Relaxed crystal structures

ScNiIn (Pmma), relaxed in r2SCAN:
{"group": "Pmma", "cell": {"a": 12.851, "b": 3.342, "c": 7.441}, "sites": [["Sc", "2e", 0.25, 0, 0.1692], ["Sc", "4i", 0.0482, 0, 0.7943], ["Ni", "2e", 0.25, 0, 0.56], ["Ni", "4j", 0.0909, 0.5, 0.0675], ["In", "2f", 0.25, 0.5, 0.8293], ["In", "4j", 0.1116, 0.5, 0.4322]]}

ScNi2Ge (Pnma), relaxed in r2SCAN:
{"group": "Pnma", "cell": {"a": 6.806, "b": 6.475, "c": 5.166}, "sites": [["Sc", "4c", 0.0309, 0.25, 0.151], ["Ni", "8d", 0.179, 0.0558, 0.5824], ["Ge", "4c", 0.3803, 0.25, 0.8526]]}

Sc8Ni2Rh (C2/m), relaxed in r2SCAN:
{"group": "C2/m", "cell": {"a": 15.718, "b": 4.682, "c": 6.228, "beta": 109.18}, "sites": [["Sc", "4i", 0.0979, 0, 0.4529], ["Sc", "4i", 0.1721, 0, 0.9746], ["Sc", "4i", 0.3047, 0, 0.6909], ["Sc", "4i", 0.4667, 0, 0.2098], ["Ni", "4i", 0.3187, 0, 0.3036], ["Rh", "2a", 0, 0, 0]]}

Sc12Ni5In (Immm), relaxed in r2SCAN:
{"group": "Immm", "cell": {"a": 8.746, "b": 8.785, "c": 9.225}, "sites": [["Sc", "8l", 0, 0.1955, 0.2207], ["Sc", "8m", 0.3009, 0, 0.3232], ["Sc", "8n", 0.2845, 0.1831, 0], ["Ni", "2a", 0, 0, 0], ["Ni", "4g", 0, 0.3562, 0], ["Ni", "4j", 0.5, 0, 0.1258], ["In", "2c", 0.5, 0.5, 0]]}
